Relaxed crystal structures

LiTa3O8 (P2), relaxed in r2SCAN:
{"group": "P2", "cell": {"a": 4.714, "b": 5.746, "c": 5.049, "beta": 90.79}, "sites": [["Li", "1a", 0, 0.314, 0], ["Ta", "1b", 0, 0.6522, 0.5], ["Ta", "1c", 0.5, 0.8425, 0], ["Ta", "1d", 0.5, 0.1848, 0.5], ["O", "2e", 0.2324, 0.3919, 0.352], ["O", "2e", 0.2357, 0.6365, 0.8237], ["O", "2e", 0.2604, 0.8775, 0.3282], ["O", "2e", 0.2983, 0.106, 0.8163]]}

Hf3SnO8 (I-42m), relaxed in r2SCAN:
{"group": "I-42m", "cell": {"a": 5.066, "c": 10.489}, "sites": [["Hf", "2a", 0, 0, 0], ["Hf", "4d", 0, 0.5, 0.25], ["Sn", "2b", 0, 0, 0.5], ["O", "8i", 0.22, 0.22, 0.156], ["O", "8i", 0.2372, 0.2372, 0.4039]]}

SnTe3O8 (Ia-3), relaxed in r2SCAN:
{"group": "Ia-3", "cell": {"a": 11.256}, "sites": [["Sn", "8a", 0, 0, 0], ["Te", "24d", 0.2024, 0, 0.25], ["O", "16c", 0.1662, 0.1662, 0.1662], ["O", "48e", 0.0674, 0.1391, 0.5966]]}
